Relaxed structures: R-3m KLaO2(10-14) on P42/mnm MgF2(100)

3 cells of KLaO2(10-14) on 6 of MgF2(100), with [20-2-1] along [01-2]; the film is strained by +3.5% and −3.4% in the plane and +0.3% along its normal. The learned potential PET-MAD placed the film on the substrate, for up to three pairs of terminations. DFT then relaxed up to 6 Å on each side of the interface, with the rest of the substrate held and the rest of the film rigid, and the same atoms of each slab alone.

The interface (96 F, 21 K, 21 La, 48 Mg and 42 O atoms), relaxed in r2SCAN+rVV10:
228
Lattice="6.0533 4.5863 0 -6.0533 9.1727 0 0 0 50.4" pbc="T T F"
F -0.001 1.638 6.78
F -3.028 6.224 6.78
F -0.001 6.224 6.78
F 3.026 6.224 6.78
F -3.028 10.811 6.78
F -0.001 10.811 6.78
Mg 1.513 2.237 7.762
Mg -1.514 6.823 7.762
Mg 1.513 6.823 7.762
Mg 4.539 6.823 7.762
Mg -1.514 11.409 7.762
Mg 1.513 11.409 7.762
F 0 3.308 8.609
F 3.026 3.308 8.609
F -3.027 7.894 8.609
F 0 7.894 8.609
F 3.026 7.894 8.609
F 0 12.48 8.609
F -1.514 5.539 9.222
F 1.513 5.539 9.222
F 4.539 5.539 9.222
F -4.541 10.125 9.222
F -1.514 10.125 9.222
F 1.513 10.126 9.222
Mg -0.001 0.003 10.1
Mg -3.028 4.589 10.1
Mg -0.001 4.589 10.1
Mg 3.026 4.589 10.1
Mg -3.028 9.176 10.1
Mg -0.001 9.176 10.1
F -1.514 3.659 10.988
F 1.513 3.659 10.988
F 4.54 3.659 10.988
F -4.54 8.246 10.988
F -1.514 8.246 10.988
F 1.513 8.246 10.988
F 0 1.375 11.509
F -3.027 5.961 11.509
F 0 5.961 11.509
F 3.027 5.961 11.509
F -3.027 10.547 11.509
F 0 10.547 11.509
Mg -1.513 2.293 12.409
Mg 1.513 2.293 12.409
Mg -4.54 6.879 12.409
Mg -1.513 6.879 12.409
Mg 1.513 6.88 12.409
Mg -1.513 11.466 12.409
F 0 3.198 13.314
F 3.027 3.198 13.314
F -3.027 7.784 13.314
F 0 7.784 13.314
F 3.027 7.784 13.314
F 0 12.371 13.314
F -1.513 5.491 13.798
F 1.513 5.491 13.798
F 4.54 5.491 13.798
F -4.54 10.077 13.798
F -1.513 10.078 13.798
F 1.513 10.077 13.798
Mg 0 0 14.703
Mg -3.027 4.586 14.703
Mg 0 4.586 14.703
Mg 3.027 4.586 14.703
Mg -3.027 9.173 14.703
Mg 0 9.173 14.703
F -1.513 3.681 15.608
F 1.513 3.682 15.608
F 4.54 3.682 15.608
F -4.54 8.268 15.608
F -1.513 8.268 15.608
F 1.513 8.268 15.608
F 0 1.388 16.091
F -3.027 5.975 16.091
F 0 5.975 16.091
F 3.027 5.975 16.091
F -3.027 10.561 16.091
F 0 10.561 16.091
Mg -1.513 2.293 16.996
Mg 1.513 2.293 16.996
Mg -4.54 6.879 16.996
Mg -1.513 6.879 16.996
Mg 1.513 6.88 16.996
Mg -1.513 11.466 16.996
F 0 3.198 17.901
F 3.027 3.198 17.901
F -3.027 7.784 17.901
F 0 7.784 17.901
F 3.027 7.784 17.901
F 0 12.371 17.901
F -1.513 5.491 18.384
F 1.513 5.491 18.384
F 4.54 5.491 18.384
F -4.54 10.077 18.384
F -1.513 10.078 18.384
F 1.513 10.077 18.384
Mg 0 0 19.289
Mg -3.027 4.586 19.289
Mg 0 4.586 19.289
Mg 3.027 4.586 19.289
Mg -3.027 9.173 19.289
Mg 0 9.173 19.289
F -1.496 3.652 20.149
F 1.514 3.66 20.192
F 4.537 3.654 20.223
F -4.556 8.224 20.184
F -1.505 8.259 20.168
F 1.507 8.274 20.195
F 0.027 1.363 20.699
F -3.02 5.936 20.716
F 0.027 5.993 20.7
F 2.996 5.961 20.699
F -3.016 10.514 20.752
F -0.021 10.504 20.755
Mg 4.544 6.861 21.531
Mg 1.529 2.297 21.603
Mg -1.483 6.939 21.593
Mg 1.504 6.955 21.645
Mg 1.495 11.399 21.634
Mg -1.508 11.405 21.696
F -3.061 7.841 22.362
F 3.103 7.862 22.388
F -0.011 3.207 22.471
F 3.034 3.238 22.513
F -0.011 12.395 22.523
F 0.001 7.843 22.596
F -1.463 5.552 22.934
F 4.533 5.579 23.008
F 1.525 5.596 23.068
F -4.545 10.181 23.092
F 1.554 10.211 23.22
F -1.578 10.183 23.274
Mg -2.98 4.597 23.8
Mg 0.012 4.563 23.833
Mg -3.037 9.03 23.836
Mg 3.002 4.579 23.908
Mg -6.045 9.167 23.89
Mg 0.018 8.807 24.553
F 1.84 8.035 24.684
F 1.482 3.816 24.816
F -1.747 7.994 24.756
F -4.561 8.459 24.886
F 4.543 4.23 25.008
F -1.486 4.255 24.98
O 0.126 9.251 26.435
K -0.737 5.671 27.239
K 1.285 2.747 27.307
La 2.291 8.225 27.344
K -2.625 8.977 27.276
La 0.312 11.466 27.295
O 1.955 5.91 27.361
O -1.971 11.894 27.529
La 4.157 5.092 27.555
O -3.413 6.086 27.627
O -5.532 9.269 27.648
O -1.519 2.964 27.687
O 2.367 8.379 29.733
O 0.444 11.428 29.692
O 4.431 5.297 29.885
La -1.31 3.169 30.046
La -3.295 6.238 29.989
La -5.298 9.314 30.026
K 1.698 5.462 30.059
K -0.276 8.529 30.099
K -2.259 11.556 30.09
O 1.013 2.56 30.248
O -0.976 5.613 30.231
O -2.965 8.68 30.226
O -1.122 3.316 32.492
O -3.139 6.373 32.492
O -5.157 9.431 32.492
La 1.201 2.712 32.69
K 4.232 5 32.69
La -0.817 5.769 32.69
K 2.214 8.057 32.69
La -2.835 8.827 32.69
K 0.196 11.115 32.69
O 1.509 5.163 32.884
O -0.509 8.221 32.884
O -2.527 11.279 32.884
O 1.362 2.904 35.136
O -0.656 5.962 35.136
O -2.674 9.019 35.136
K -1.356 3.059 35.333
La 1.667 5.357 35.334
K -3.374 6.117 35.333
La -0.351 8.415 35.334
K -5.392 9.174 35.333
La -2.369 11.473 35.334
O 3.992 4.752 35.528
O 1.974 7.809 35.528
O -0.044 10.867 35.528
O 1.827 5.55 37.779
O -0.19 8.608 37.779
O -2.208 11.665 37.779
K 1.127 2.648 37.977
La 4.15 4.946 37.978
K -0.89 5.705 37.977
La 2.132 8.004 37.978
K -2.908 8.763 37.977
La 0.114 11.061 37.978
O -1.596 2.812 38.172
O -3.613 5.869 38.172
O -5.631 8.927 38.172
O 4.307 5.085 40.411
O 2.289 8.142 40.411
O 0.271 11.2 40.411
K 1.602 5.241 40.588
K -0.415 8.298 40.588
K -2.433 11.356 40.588
La -1.454 2.926 40.653
La -3.472 5.983 40.653
La -5.49 9.041 40.653
O 0.896 2.319 40.853
O -1.122 5.376 40.853
O -3.14 8.434 40.853
O -1.267 3.088 43.02
O -3.285 6.146 43.02
O -5.302 9.203 43.02
La 1.131 2.498 43.199
La -0.887 5.555 43.199
La -2.904 8.613 43.199
O 1.327 4.853 43.258
O -0.691 7.911 43.258
O -2.709 10.968 43.258
K 4.029 4.826 43.368
K 2.011 7.883 43.368
K -0.007 10.941 43.368

The strained slab of R-3m KLaO2(10-14) alone (21 K, 21 La and 42 O atoms), relaxed in r2SCAN+rVV10:
84
Lattice="6.0533 4.5863 0 -6.0533 9.1727 0 0 0 30.24" pbc="T T F"
K 1.335 2.679 7.124
K -0.683 5.737 7.124
K -2.7 8.794 7.124
O 2.029 5.707 7.192
O 0.012 8.765 7.192
O -2.006 11.823 7.192
La 4.255 5.004 7.261
La 2.238 8.062 7.261
La 0.22 11.119 7.261
O -1.438 2.882 7.416
O -3.455 5.94 7.416
O -5.473 8.998 7.416
O 4.474 5.173 9.589
O 2.456 8.231 9.589
O 0.438 11.288 9.589
La -1.24 3.048 9.805
La -3.258 6.106 9.805
La -5.275 9.163 9.805
K 1.763 5.327 9.863
K -0.254 8.384 9.863
K -2.272 11.442 9.863
O 1.068 2.417 10.021
O -0.95 5.474 10.021
O -2.967 8.532 10.021
O -1.092 3.17 12.279
O -3.11 6.228 12.279
O -5.128 9.285 12.279
La 1.23 2.566 12.477
K 4.261 4.854 12.476
La -0.787 5.624 12.477
K 2.243 7.912 12.476
La -2.805 8.681 12.477
K 0.226 10.97 12.476
O 1.538 5.018 12.671
O -0.48 8.076 12.671
O -2.498 11.133 12.671
O 1.391 2.759 14.922
O -0.627 5.816 14.922
O -2.644 8.874 14.922
K -1.327 2.914 15.12
La 1.696 5.212 15.121
K -3.344 5.972 15.12
La -0.322 8.27 15.121
K -5.362 9.029 15.12
La -2.34 11.327 15.121
O 4.021 4.607 15.315
O 2.004 7.664 15.315
O -0.014 10.722 15.315
O 1.857 5.405 17.566
O -0.161 8.462 17.566
O -2.179 11.52 17.566
K 1.157 2.502 17.764
La 4.179 4.801 17.764
K -0.861 5.56 17.764
La 2.162 7.858 17.764
K -2.879 8.618 17.764
La 0.144 10.916 17.764
O -1.566 2.666 17.958
O -3.584 5.724 17.958
O -5.602 8.781 17.958
O 4.336 4.939 20.198
O 2.318 7.997 20.198
O 0.3 11.054 20.198
La -1.425 2.781 20.44
K 1.632 5.095 20.374
La -3.442 5.838 20.44
K -0.386 8.153 20.374
La -5.46 8.896 20.44
K -2.404 11.21 20.374
O 0.925 2.173 20.64
O -1.092 5.231 20.64
O -3.11 8.288 20.64
O -1.238 2.943 22.807
O -3.255 6.001 22.807
O -5.273 9.058 22.807
La 1.161 2.352 22.985
O 1.356 4.708 23.045
La -0.857 5.41 22.985
O -0.662 7.765 23.045
La -2.875 8.468 22.985
O -2.679 10.823 23.045
K 4.058 4.68 23.155
K 2.04 7.738 23.155
K 0.022 10.795 23.155
